Relaxed surfaces of Ag2HgGeSe3S (Cm)

Miller indices refer to the conventional cell with roughly a = 8.4 Å, b = 8.5 Å, c = 7.3 Å, beta = 125.0°. A slab's termination, or an adsorbate's site, needn't be the most stable one. Unless it was free, the lattice is the bulk crystal's, which may come from another functional.

A (11-1) slab (12 Ag, 6 Ge, 6 Hg, 6 S and 18 Se atoms), relaxed in r2SCAN+rVV10 with the first 22 atoms held:
48
Lattice="7.2208 0 0 2.6499 10.5278 0 0 0 29.8687" pbc="T T F"
Se 2.535 4.099 11.72
Se 7.47 9.363 11.72
Hg 5.859 1.177 12.356
Hg 3.573 6.441 12.356
S 0.999 0.439 13.261
S 5.934 5.703 13.261
Ag 2.349 2.448 13.767
Ag 7.285 7.712 13.767
Se 4.82 2.271 14.522
Se 2.535 7.535 14.522
Ge 5.915 4.306 14.975
Ge 3.63 9.569 14.975
Se 8.193 3.893 15.48
Se 5.907 9.157 15.48
Ag 4.635 0.599 16.551
Ag 2.349 5.862 16.551
Se 4.82 5.158 16.876
Se 9.756 10.422 16.876
Hg 0.923 2.236 17.512
Hg 5.859 7.5 17.512
S 3.284 1.498 18.417
S 8.22 6.762 18.417
S 8.781 9.598 7.921
S 3.777 4.724 7.991
Hg 4.092 0.169 8.373
Ag 6.869 1.152 8.959
Se 7.705 6.397 9.023
Ag 5.18 6.407 9.131
Se 2.258 1.552 9.194
Ge 3.669 3.52 9.721
Ge 8.654 8.327 9.858
Se 5.929 2.96 10.423
Se 3.754 8.196 10.394
Ag 7.353 5.186 11.281
Ag 5.093 10.399 11.269
Ag 9.383 8.874 19.04
Ag 4.17 3.765 19.058
Se 6.824 3.432 19.517
Se 4.768 8.705 19.573
Ge 8.163 5.303 20.136
Ge 3.237 0.21 20.263
Se 5.635 0.029 20.758
Ag 4.683 6.512 20.895
Se 2.965 4.695 21.113
Ag 0.603 1.882 21.175
Hg 7.747 8.327 21.67
Se 6.973 6.036 22.122
Se 2.391 0.686 22.341

A (110) slab (16 Ag, 8 Ge, 8 Hg, 8 S and 24 Se atoms), relaxed in r2SCAN+rVV10 with the first 22 atoms held:
64
Lattice="7.1616 0 0 -2.6718 10.5626 0 0 0 35.1268" pbc="T T F"
S 3.529 1.55 14.409
S -1.388 6.831 14.409
Ge 1.468 1.041 15.028
Ge 3.713 6.322 15.028
Se 0.194 2.906 15.692
Se 2.439 8.187 15.692
Ag 4.844 2.408 16.319
Ag -0.073 7.69 16.319
Se 3.949 4.825 16.849
Se -0.968 10.106 16.849
Hg 1.495 4.238 17.563
Hg 3.74 9.519 17.563
Se 5.111 1.05 18.509
Se 0.194 6.331 18.509
Ag 2.599 0.53 19.118
Ag 4.844 5.812 19.118
S 1.284 2.57 19.591
S 3.529 7.852 19.591
Ge 6.384 2.062 20.21
Ge 1.468 7.343 20.21
Se 5.111 3.927 20.874
Se 0.194 9.208 20.874
Se 0.095 9.842 7.693
Se 4.782 4.6 7.848
Hg 5.477 2.298 8.302
S 0.848 5.856 8.877
Ag -1.883 9.005 8.953
S 5.949 0.135 9.127
Ag 2.488 4.06 9.148
Ge 1.048 10.388 9.686
Ge -1.085 5.362 9.763
Se 2.644 1.848 10.477
Se 4.674 7.13 10.524
Ag 0.116 1.294 10.923
Ag 2.089 6.471 10.913
Se -0.873 3.732 11.515
Se 1.297 8.949 11.584
Hg 3.812 3.291 12.413
Hg -1.188 8.572 12.405
Se 0.143 0.101 13.282
Se 2.415 5.348 13.278
Ag -0.139 4.744 13.868
Ag 2.093 10.023 13.868
Ag 2.609 3.332 21.568
Ag 4.862 8.621 21.558
Se 6.643 0.538 22.048
Se 1.775 5.844 22.052
Hg 4.113 0.186 22.701
Hg -0.699 5.323 22.73
Se 4.971 7.247 23.749
Se 2.713 2.111 23.882
Ag 0.184 1.209 24.594
Ag 2.474 6.637 24.589
S 1.132 8.758 24.582
S 6.194 3.446 24.675
Ge 4.12 3.276 25.483
Ge -0.8 8.047 25.525
Ag 0.48 4.882 26.026
Ag 2.305 10.333 25.971
Se -2.258 9.868 26.373
Se 2.997 5.02 26.506
Hg 2.326 0.705 27.057
Se 4.488 1.836 27.442
Se -0.51 6.842 27.408

A (11-2) slab (8 Ag, 4 Ge, 4 Hg, 4 S and 12 Se atoms), relaxed in r2SCAN+rVV10 with the first 12 atoms held:
32
Lattice="5.7386 0 0 2.8144 10.4955 0 0 0 26.9947" pbc="T T F"
Hg 6.993 7.551 11.146
Se 2.989 5.597 11.518
Ag 1.358 3.707 12.211
Se 2.616 1.398 12.284
Ge 4.145 9.968 12.789
Se 5.575 8.166 13.287
Ag 4.429 5.881 13.708
S 5.734 3.857 14.269
Hg 4.117 1.782 14.4
Se 2.927 10.323 14.772
Se 2.555 6.124 15.538
Ag 7.035 8.434 15.465
Se 3.033 0.741 7.622
S 3.21 4.789 7.609
Ag 7.207 6.293 8.042
Hg 1.669 2.662 8.509
Se 5.292 7.413 9.076
Ag 4.344 10.147 9.268
Ge 4.242 5.285 9.491
Ag 4.069 1.003 10.002
Se 5.504 3.348 10.114
S 2.776 9.73 11.031
Ge 1.255 4.214 16.073
Se 2.52 2.241 16.507
Ag 1.052 0.166 17.346
S 5.595 8.748 17.473
Hg 4.026 6.228 17.754
Ag 4.589 2.436 17.982
Se 5.978 4.588 18.178
Ge 7.352 8.968 18.723
Se 5.314 0.492 19.462
Se 2.638 7.216 19.741

A (111) slab (8 Ag, 4 Ge, 4 Hg, 4 S and 12 Se atoms), relaxed in r2SCAN+rVV10 with the first 12 atoms held:
32
Lattice="5.7386 0 0 -2.7402 10.4339 0 0 0 26.9858" pbc="T T F"
S 3.055 9.465 11.148
Ag 1.419 1.009 11.734
Se -0.041 3.142 12.252
Hg 1.377 5.361 12.433
Se -0.124 7.477 12.821
Ag 1.75 9.275 13.239
Se 3.05 0.99 13.746
Ge 4.268 2.971 14.114
S 2.993 4.752 14.421
Ag -1.382 6.73 15.007
Se 2.896 8.863 15.525
Hg 1.315 0.648 15.706
Se 0.109 0.248 7.18
S 0.284 3.969 7.601
Ge 1.003 2.045 8.239
Se -0.289 7.961 8.721
Ag 1.151 5.836 8.959
Hg 1.447 9.853 9.023
Se 2.829 1.85 9.642
Ag -0.872 3.665 9.789
Se 3.193 5.659 10.469
Ge -1.379 7.708 10.804
Se -0.023 2.896 16.023
Ag 2.1 4.593 16.782
Se 0.313 6.706 16.965
Ge 1.472 8.748 17.454
S 3.106 0.255 17.681
Ag 3.972 2.662 17.876
Hg 4.086 6.125 18.544
Ag -1.4 9.75 18.905
Se 2.642 4.214 19.31
Se 2.475 8.317 19.537

A (221) slab (12 Ag, 6 Ge, 6 Hg, 6 S and 18 Se atoms), relaxed in r2SCAN+rVV10 with the first 16 atoms held:
48
Lattice="5.7386 0 0 0.1969 16.4828 0 0 0 25.0638" pbc="T T F"
Se 2.813 13.66 11.344
Ge 4.268 3.244 11.435
S 2.993 5.05 11.381
Hg 4.314 11.509 11.384
Ag 4.687 15.505 11.397
Se 3.05 1.23 11.468
Ag 4.357 7.105 11.563
Se 2.896 9.298 11.648
Se 5.553 3.434 13.416
Hg 1.315 1.283 13.456
Ag 1.689 5.279 13.469
Se 0.248 7.486 13.539
Ge 1.466 9.5 13.507
S 0.192 11.307 13.453
Ag 1.555 13.362 13.635
Se 5.833 15.555 13.72
Se 2.729 1.105 6.656
S 3.202 9.256 6.935
Se 2.837 5.596 7.137
Se 2.807 13.567 7.293
Ag 3.622 3.199 7.756
Ag 4.039 11.396 7.844
Hg 4.382 15.937 7.833
Ge 3.904 7.492 7.93
Ag 1.892 1.09 9.106
Ag 2.048 9.413 9.143
Hg 1.325 5.071 9.284
Se 5.747 7.531 9.329
Ge 1.607 13.534 9.266
Se 0.37 11.485 9.368
S 0.463 15.47 9.431
Se 5.597 2.958 9.475
S 3.088 1.189 15.487
Se 2.771 9.801 15.487
Hg 4.228 7.669 15.566
Se 3.285 13.67 15.552
Ge 4.44 15.756 15.662
Se 2.933 5.238 15.77
Ag 5.011 11.509 15.793
Ag 4.659 3.102 15.996
Ag 1.156 1.264 16.986
Ge 1.064 5.344 17.139
Ag 0.824 9.432 17.237
Hg 1.284 13.359 17.198
S 5.758 7.14 17.704
Se 5.624 15.754 17.669
Se 0.328 3.447 18.151
Se 5.66 11.544 18.292

A (11-2) slab (12 Ag, 6 Ge, 6 Hg, 6 S and 18 Se atoms), relaxed in r2SCAN+rVV10 with the first 16 atoms held:
48
Lattice="5.7386 0 0 2.8144 10.4955 0 0 0 33.5026" pbc="T T F"
Ag 4.429 5.881 13.708
S 5.734 3.857 14.269
Hg 4.117 1.782 14.4
Se 2.927 10.323 14.772
Se 2.555 6.124 15.538
Ag 7.035 8.434 15.465
Ge 1.269 4.199 16.043
Se 2.699 2.397 16.541
Ag 1.553 0.112 16.962
S 5.672 8.584 17.523
Hg 4.055 6.509 17.654
Se 5.79 4.554 18.026
Ag 4.16 2.665 18.719
Se 5.418 0.355 18.792
Ge 6.947 8.926 19.297
Se 2.638 7.123 19.795
Se 2.993 0.705 7.539
S 3.214 4.751 7.578
Ag 7.204 6.249 8.012
Hg 1.663 2.633 8.468
Se 5.284 7.37 9.044
Ag 4.347 10.126 9.234
Ge 4.235 5.241 9.469
Ag 4.16 0.95 9.841
Se 5.518 3.317 10.098
S 2.778 9.689 10.994
Hg 6.978 7.489 11.111
Se 2.963 5.521 11.483
Se 2.733 1.331 12.19
Ag 1.38 3.567 12.225
Ge 4.127 9.993 12.752
Se 5.557 8.16 13.274
Ag 1.673 4.741 20.094
S 2.798 2.706 20.826
Hg 1.124 0.527 20.996
Se 5.817 9.231 21.385
Se 5.443 5.059 21.923
Ag 4.107 7.316 21.995
Ge 4.107 3.193 22.55
Se 5.387 1.242 23.087
S 2.742 7.788 24.008
Ag 6.75 9.697 23.988
Hg 6.84 5.211 24.165
Ag 1.746 1.479 24.537
Se 3.117 3.649 24.653
Ge 4.501 8.011 25.25
Se 5.217 10.03 26.057
Se 5.583 6.257 26.204

A (221) slab (18 Ag, 9 Ge, 9 Hg, 9 S and 27 Se atoms), relaxed in r2SCAN+rVV10 with the first 24 atoms held:
72
Lattice="5.7386 0 0 0.1969 16.4828 0 0 0 31.2797" pbc="T T F"
Se 5.553 3.434 13.416
Hg 1.315 1.283 13.456
Ag 1.689 5.279 13.469
Se 0.248 7.486 13.539
Ge 1.466 9.5 13.507
S 0.192 11.307 13.453
Ag 1.555 13.362 13.635
Se 5.833 15.555 13.72
S 2.932 1.081 15.525
Hg 4.252 7.54 15.528
Se 2.752 9.691 15.488
Ag 4.626 11.536 15.541
Se 3.186 13.743 15.611
Ge 4.403 15.757 15.579
Ag 4.295 3.136 15.707
Se 2.835 5.329 15.792
Ag 1.628 1.31 17.613
S 0.13 7.338 17.597
Hg 1.451 13.797 17.6
Se 5.689 15.947 17.56
Se 0.187 3.517 17.683
Ge 1.405 5.531 17.651
Ag 1.494 9.392 17.779
Se 5.772 11.586 17.864
Se 2.878 1.15 6.577
S 3.226 9.346 6.843
Se 2.765 5.712 7.103
Se 2.822 13.709 7.322
Ag 3.571 3.325 7.669
Ag 4.011 11.491 7.784
Ge 3.888 7.587 7.882
Hg 4.48 16.049 7.888
Ag 1.685 1.135 8.849
Ag 2.05 9.474 9.046
Se 5.76 7.59 9.234
Hg 1.404 5.086 9.334
Se 0.393 11.552 9.276
Ge 1.642 13.602 9.301
Se 5.534 3.061 9.414
S 0.465 15.519 9.559
Se 2.867 1.359 11.285
Hg 4.397 11.458 11.298
Se 2.891 13.642 11.347
Ge 4.263 3.258 11.425
S 3.037 5.137 11.383
Ag 4.483 7.149 11.479
Ag 4.533 15.686 11.455
Se 2.857 9.272 11.559
Hg 4.206 3.55 19.746
Se 2.596 5.673 19.733
Ag 4.583 7.358 19.711
Se 3.206 9.662 19.724
Ge 4.342 11.761 19.751
S 2.949 13.492 19.79
Ag 4.362 15.516 19.837
Se 2.805 1.306 19.938
S 0.224 3.403 21.745
Hg 1.438 9.925 21.671
Se 0.416 15.891 21.713
Se 5.604 11.981 21.769
Ge 1.391 1.486 21.871
Se 5.811 7.491 22.012
Ag 2.036 13.717 22.158
Ag 1.707 5.334 22.375
Ag 4.007 3.481 23.231
Ge 3.951 7.575 23.384
Hg 4.213 15.533 23.4
Ag 3.649 11.627 23.523
Se 2.568 1.453 23.875
S 2.834 9.334 23.919
Se 3.255 5.672 24.423
Se 2.864 13.78 24.594

A (111) slab (12 Ag, 6 Ge, 6 Hg, 6 S and 18 Se atoms), relaxed in r2SCAN+rVV10 with the first 16 atoms held:
48
Lattice="5.7386 0 0 -2.7402 10.4339 0 0 0 33.5322" pbc="T T F"
Se 3.05 0.99 13.746
Ge 4.268 2.971 14.114
S 2.993 4.752 14.421
Ag -1.382 6.73 15.007
Se 2.896 8.863 15.525
Hg 1.315 0.648 15.706
Se -0.185 2.764 16.094
Ag 1.689 4.562 16.513
Se 0.248 6.711 17.02
Ge 1.466 8.692 17.388
S 2.932 0.039 17.694
Ag 4.295 2.017 18.28
Se 2.835 4.149 18.799
Hg -1.486 6.369 18.98
Se 2.752 8.485 19.367
Ag -1.113 10.283 19.786
Se 0.092 0.289 7.154
S 0.277 4.027 7.542
Ge 0.971 2.1 8.202
Se -0.316 7.991 8.695
Ag 1.153 5.884 8.922
Hg 1.42 9.881 8.977
Se 2.825 1.91 9.573
Ag -0.859 3.716 9.74
Se 3.19 5.676 10.433
Ge -1.394 7.73 10.788
S 3.02 9.482 11.121
Ag 1.536 0.935 11.64
Se -0.057 3.063 12.178
Hg 1.373 5.289 12.385
Se -0.093 7.469 12.773
Ag 1.772 9.284 13.239
Se 0.212 2.001 20.285
Ge 1.422 3.999 20.709
S 0.029 5.7 21.079
Ag 1.402 7.691 21.504
Se 0.023 9.873 22.117
Hg 4.223 1.645 22.296
Se 2.833 3.869 22.632
Ag -0.866 5.603 23.464
Se 3.141 7.733 23.469
Ge -1.412 9.744 24.029
S 0.215 1.25 24.28
Ag 1.064 3.665 24.467
Hg 1.25 7.102 25.099
Ag 4.187 0.288 25.491
Se -0.188 5.232 25.954
Se -0.425 9.29 26.107
